Relaxed crystal structures

ZnPdV2O6 (P2/m), relaxed in r2SCAN+U:
{"group": "P2/m", "cell": {"a": 6.865, "b": 2.901, "c": 11.561, "beta": 105.15}, "sites": [["Zn", "1a", 0, 0, 0], ["Zn", "1e", 0.5, 0.5, 0], ["Pd", "1f", 0, 0.5, 0.5], ["Pd", "1g", 0.5, 0, 0.5], ["V", "2m", 0.2161, 0, 0.7494], ["V", "2n", 0.2041, 0.5, 0.2357], ["O", "2m", 0.005, 0, 0.8331], ["O", "2m", 0.331, 0, 0.328], ["O", "2m", 0.3678, 0, 0.8929], ["O", "2n", 0.0085, 0.5, 0.6726], ["O", "2n", 0.2374, 0.5, 0.0898], ["O", "2n", 0.3479, 0.5, 0.7096]]}

ZnPdV2O6 (C2/m), relaxed in r2SCAN+U:
{"group": "C2/m", "cell": {"a": 11.247, "b": 5.402, "c": 5.227, "beta": 123.65}, "sites": [["Zn", "2a", 0, 0, 0], ["Pd", "2b", 0, 0.5, 0], ["V", "4i", 0.7924, 0, 0.1624], ["O", "4i", 0.8757, 0, 0.5349], ["O", "8j", 0.1369, 0.2591, -0.0117]]}

ZnPdV2O6 (C2/m), relaxed in r2SCAN+U:
{"group": "C2/m", "cell": {"a": 9.238, "b": 3.505, "c": 57.376, "beta": 95.88}, "sites": [["Zn", "2a", 0, 0, 0], ["Zn", "4i", 0.8193, 0, 0.1082], ["Zn", "4i", 0.6383, 0, 0.2164], ["Zn", "4i", 0.455, 0, 0.3243], ["Zn", "2d", 0, 0.5, 0.5], ["Pd", "4i", 0.2762, 0, 0.436], ["Pd", "4i", 0.5654, 0, 0.4527], ["Pd", "4i", 0.8853, 0, 0.4698], ["Pd", "4i", 0.188, 0, 0.4843], ["V", "4i", 0.0761, 0, 0.0713], ["V", "4i", 0.8952, 0, 0.1795], ["V", "4i", 0.7125, 0, 0.2875], ["V", "4i", 0.5149, 0, 0.3929], ["V", "4i", 0.7431, 0, 0.0369], ["V", "4i", 0.5624, 0, 0.1451], ["V", "4i", 0.3813, 0, 0.2533], ["V", "4i", 0.1969, 0, 0.3608], ["O", "4i", 0.9048, 0, 0.0785], ["O", "4i", 0.7239, 0, 0.1866], ["O", "4i", 0.5409, 0, 0.2945], ["O", "4i", 0.3487, 0, 0.4018], ["O", "4i", 0.9145, 0, 0.0297], ["O", "4i", 0.7337, 0, 0.1379], ["O", "4i", 0.5526, 0, 0.2461], ["O", "4i", 0.3721, 0, 0.3545], ["O", "4i", 0.1844, 0, 0.0962], ["O", "4i", 1.0035, 0, 0.2044], ["O", "4i", 0.8204, 0, 0.3125], ["O", "4i", 0.6264, 0, 0.4184], ["O", "4i", 0.6349, 0, 0.012], ["O", "4i", 0.4541, 0, 0.1201], ["O", "4i", 0.2731, 0, 0.2283], ["O", "4i", 0.092, 0, 0.3356], ["O", "4i", 0.2269, 0, 0.0466], ["O", "4i", 0.0461, 0, 0.1548], ["O", "4i", 0.8645, 0, 0.263], ["O", "4i", 0.6808, 0, 0.3699], ["O", "4i", 0.5924, 0, 0.0615], ["O", "4i", 0.4115, 0, 0.1697], ["O", "4i", 0.2293, 0, 0.2778], ["O", "4i", 0.0385, 0, 0.384]]}

ZnPdV2O6 (Cm), relaxed in r2SCAN+U:
{"group": "Cm", "cell": {"a": 9.245, "b": 3.505, "c": 57.31, "beta": 95.77}, "sites": [["Zn", "2a", 0, 0, 0], ["Zn", "2a", 0.8173, 0, 0.1082], ["Zn", "2a", 0.6346, 0, 0.2164], ["Zn", "2a", 0.4499, 0, 0.3244], ["Zn", "2a", 0.1825, 0, 0.8918], ["Zn", "2a", 0.3648, 0, 0.7836], ["Zn", "2a", 0.549, 0, 0.6755], ["Zn", "2a", 0.2762, 0, 0.4346], ["Pd", "2a", 0.5706, 0, 0.4539], ["Pd", "2a", 0.8738, 0, 0.4662], ["Pd", "2a", 0.1969, 0, 0.4846], ["Pd", "2a", 0.5049, 0, 0.5001], ["Pd", "2a", 0.8172, 0, 0.5161], ["Pd", "2a", 0.134, 0, 0.5324], ["Pd", "2a", 0.4475, 0, 0.5467], ["Pd", "2a", 0.7419, 0, 0.5646], ["V", "2a", 0.0755, 0, 0.0713], ["V", "2a", 0.8928, 0, 0.1795], ["V", "2a", 0.7086, 0, 0.2876], ["V", "2a", 0.5139, 0, 0.3935], ["V", "2a", 0.7434, 0, 0.037], ["V", "2a", 0.5607, 0, 0.1452], ["V", "2a", 0.3779, 0, 0.2534], ["V", "2a", 0.1925, 0, 0.3609], ["V", "2a", 0.9259, 0, 0.9288], ["V", "2a", 0.1082, 0, 0.8205], ["V", "2a", 0.2919, 0, 0.7124], ["V", "2a", 0.4941, 0, 0.6073], ["V", "2a", 0.2582, 0, 0.9632], ["V", "2a", 0.4406, 0, 0.855], ["V", "2a", 0.623, 0, 0.7467], ["V", "2a", 0.8085, 0, 0.639], ["O", "2a", 0.9043, 0, 0.0785], ["O", "2a", 0.7215, 0, 0.1867], ["O", "2a", 0.5372, 0, 0.2947], ["O", "2a", 0.3476, 0, 0.403], ["O", "2a", 0.9148, 0, 0.0299], ["O", "2a", 0.7321, 0, 0.138], ["O", "2a", 0.5493, 0, 0.2462], ["O", "2a", 0.3672, 0, 0.3546], ["O", "2a", 0.1835, 0, 0.0963], ["O", "2a", 0.0008, 0, 0.2045], ["O", "2a", 0.8165, 0, 0.3126], ["O", "2a", 0.627, 0, 0.4185], ["O", "2a", 0.6356, 0, 0.012], ["O", "2a", 0.4529, 0, 0.1202], ["O", "2a", 0.2701, 0, 0.2284], ["O", "2a", 0.0878, 0, 0.3357], ["O", "2a", 0.2269, 0, 0.0468], ["O", "2a", 0.0442, 0, 0.155], ["O", "2a", 0.8609, 0, 0.2631], ["O", "2a", 0.6769, 0, 0.3703], ["O", "2a", 0.592, 0, 0.0616], ["O", "2a", 0.4093, 0, 0.1698], ["O", "2a", 0.2255, 0, 0.2779], ["O", "2a", 0.0335, 0, 0.3841], ["O", "2a", 0.0973, 0, 0.9216], ["O", "2a", 0.2796, 0, 0.8134], ["O", "2a", 0.4635, 0, 0.7054], ["O", "2a", 0.6608, 0, 0.5987], ["O", "2a", 0.0869, 0, 0.9704], ["O", "2a", 0.2694, 0, 0.8622], ["O", "2a", 0.4518, 0, 0.7539], ["O", "2a", 0.6335, 0, 0.6454], ["O", "2a", 0.8181, 0, 0.9038], ["O", "2a", 1.0004, 0, 0.7956], ["O", "2a", 0.1843, 0, 0.6874], ["O", "2a", 0.385, 0, 0.5814], ["O", "2a", 0.3662, 0, 0.9881], ["O", "2a", 0.5487, 0, 0.8799], ["O", "2a", 0.7311, 0, 0.7717], ["O", "2a", 0.9133, 0, 0.6643], ["O", "2a", 0.7746, 0, 0.9535], ["O", "2a", 0.957, 0, 0.8452], ["O", "2a", 0.1398, 0, 0.737], ["O", "2a", 0.3256, 0, 0.63], ["O", "2a", 0.4094, 0, 0.9386], ["O", "2a", 0.5917, 0, 0.8303], ["O", "2a", 0.775, 0, 0.7222], ["O", "2a", 0.969, 0, 0.6161]]}

ZnPdV2O6 (P1), relaxed in r2SCAN+U:
{"group": "P1", "cell": {"a": 4.924, "b": 5.017, "c": 15.245, "alpha": 93.53, "beta": 93.23, "gamma": 120.38}, "sites": [["Pd", "1a", 0.3333, 0, 0], ["Pd", "1a", -0.0018, 0.3443, -0.0015], ["Pd", "1a", 0.6599, 0.6494, -0.0004], ["V", "1a", 0.4048, 0.7326, 0.1847], ["V", "1a", 0.7462, 0.4055, 0.2178], ["Zn", "1a", 0.1244, 0.1193, 0.3417], ["V", "1a", 0.5104, 0.8384, 0.4703], ["V", "1a", 0.8443, 0.5019, 0.5053], ["Zn", "1a", 0.2215, 0.2052, 0.6153], ["Zn", "1a", 0.551, 0.9018, 0.6708], ["V", "1a", 0.2582, 0.2648, 0.8177], ["V", "1a", 0.9273, 0.6044, 0.7832], ["O", "1a", 0.4236, 0.0469, 0.1294], ["O", "1a", 0.0401, 0.4154, 0.1288], ["O", "1a", 0.6822, 0.6715, 0.1301], ["O", "1a", 0.7497, 0.1017, 0.2668], ["O", "1a", 0.0913, 0.7332, 0.2669], ["O", "1a", 0.4521, 0.4389, 0.2663], ["O", "1a", 0.5017, 0.14, 0.4241], ["O", "1a", 0.1607, 0.5049, 0.4257], ["O", "1a", 0.811, 0.8098, 0.4259], ["O", "1a", 0.8376, 0.1815, 0.5641], ["O", "1a", 0.2351, 0.8326, 0.5668], ["O", "1a", 0.5746, 0.5628, 0.5614], ["O", "1a", 0.5331, 0.2741, 0.7237], ["O", "1a", 0.2015, 0.5462, 0.7296], ["O", "1a", 0.9306, 0.9265, 0.7269], ["O", "1a", 0.9688, 0.3139, 0.8656], ["O", "1a", 0.2482, 0.956, 0.8681], ["O", "1a", 0.6222, 0.5879, 0.8672]]}

ZnV2O6 (P-3), relaxed in r2SCAN+U:
{"group": "P-3", "cell": {"a": 4.864, "c": 4.498}, "sites": [["Zn", "1a", 0, 0, 0], ["V", "2d", "1/3", "2/3", 0.428], ["O", "6g", 0.3527, -0.0024, 0.2689]]}

ZnPdV2O6 (P1), relaxed in r2SCAN+U:
{"group": "P1", "cell": {"a": 8.579, "b": 5.026, "c": 15.057, "alpha": 92.18, "beta": 95.71, "gamma": 91.49}, "sites": [["Zn", "1a", 0.033, 0.6953, 0.2265], ["Zn", "1a", 0.2942, 0.3226, 0.8087], ["Zn", "1a", 0.4177, 0.7707, 0.4557], ["Zn", "1a", 0.5396, 0.2071, 0.2151], ["Zn", "1a", 0.7925, 0.8203, 0.8093], ["Zn", "1a", 0.9138, 0.2529, 0.4596], ["Pd", "1a", 0.001, 0.9976, 0.9991], ["Pd", "1a", 0.1632, 0.5191, 0.002], ["Pd", "1a", 0.3333, 0, 0], ["Pd", "1a", 0.501, 0.5028, 0.9972], ["Pd", "1a", 0.6647, 0.0195, 0.0035], ["Pd", "1a", 0.836, 0.4942, 0.0057], ["V", "1a", 0.0851, 0.7521, 0.4796], ["V", "1a", 0.1377, 0.8071, 0.808], ["V", "1a", 0.2348, 0.2109, 0.3294], ["V", "1a", 0.2518, 0.2789, 0.6241], ["V", "1a", 0.3666, 0.6963, 0.1806], ["V", "1a", 0.425, 0.8087, 0.6593], ["V", "1a", 0.5859, 0.2607, 0.4857], ["V", "1a", 0.6437, 0.3077, 0.8107], ["V", "1a", 0.7109, 0.7132, 0.332], ["V", "1a", 0.7481, 0.7858, 0.6242], ["V", "1a", 0.8746, 0.1774, 0.1877], ["V", "1a", 0.9283, 0.3135, 0.66], ["O", "1a", 0.006, 0.0084, 0.1318], ["O", "1a", 0.0546, 0.3384, 0.2831], ["O", "1a", 0.0671, 0.4275, 0.5681], ["O", "1a", 0.0847, 0.045, 0.4248], ["O", "1a", 0.1125, 0.1563, 0.7147], ["O", "1a", 0.1366, 0.5203, 0.8689], ["O", "1a", 0.1919, 0.5532, 0.1343], ["O", "1a", 0.2153, 0.5819, 0.4254], ["O", "1a", 0.2311, 0.9036, 0.2769], ["O", "1a", 0.2405, 0.9331, 0.5746], ["O", "1a", 0.2652, 0.6304, 0.7192], ["O", "1a", 0.2937, 0.977, 0.867], ["O", "1a", 0.3631, 0.3941, 0.2739], ["O", "1a", 0.3707, 0.0027, 0.1316], ["O", "1a", 0.3912, 0.1396, 0.4245], ["O", "1a", 0.3994, 0.4658, 0.5794], ["O", "1a", 0.4289, 0.1221, 0.7141], ["O", "1a", 0.4934, 0.4701, 0.8625], ["O", "1a", 0.5046, 0.521, 0.1293], ["O", "1a", 0.5478, 0.8471, 0.2751], ["O", "1a", 0.5621, 0.9307, 0.5675], ["O", "1a", 0.5887, 0.5721, 0.4201], ["O", "1a", 0.6147, 0.663, 0.715], ["O", "1a", 0.6379, 0.0208, 0.8708], ["O", "1a", 0.6971, 0.0495, 0.1358], ["O", "1a", 0.7077, 0.0878, 0.4251], ["O", "1a", 0.726, 0.4137, 0.2799], ["O", "1a", 0.7438, 0.4463, 0.5743], ["O", "1a", 0.7647, 0.143, 0.7216], ["O", "1a", 0.7964, 0.4787, 0.872], ["O", "1a", 0.8598, 0.9021, 0.2816], ["O", "1a", 0.8755, 0.488, 0.1384], ["O", "1a", 0.8931, 0.981, 0.5796], ["O", "1a", 0.9054, 0.6272, 0.4287], ["O", "1a", 0.9307, 0.6307, 0.714], ["O", "1a", 0.9919, 0.9667, 0.8641]]}

ZnPdV2O6 (C2/m), relaxed in r2SCAN+U:
{"group": "C2/m", "cell": {"a": 18.158, "b": 3.037, "c": 18.715, "beta": 115.51}, "sites": [["Zn", "4i", 0.1531, 0, 0.333], ["Zn", "4i", 0.3047, 0, 0.1654], ["Pd", "4i", 0.189, 0, 0.6749], ["Pd", "4i", 0.3512, 0, 0.8254], ["V", "4i", 0.0255, 0, 0.8282], ["V", "4i", 0.3272, 0, 0.4994], ["V", "4i", 0.3292, 0, 0.0005], ["V", "4i", 0.485, 0, 0.3263], ["O", "4i", 0.0361, 0, 0.2887], ["O", "4i", 0.0734, 0, 0.6622], ["O", "4i", 0.1112, 0, 0.9246], ["O", "4i", 0.1656, 0, 0.5597], ["O", "4i", 0.2061, 0, 0.4463], ["O", "4i", 0.2299, 0, 0.7939], ["O", "4i", 0.2471, 0, 0.0523], ["O", "4i", 0.3109, 0, 0.7065], ["O", "4i", 0.373, 0, 0.9388], ["O", "4i", 0.4219, 0, 0.2076], ["O", "4i", 0.4273, 0, 0.5805], ["O", "4i", 0.4671, 0, 0.8391]]}
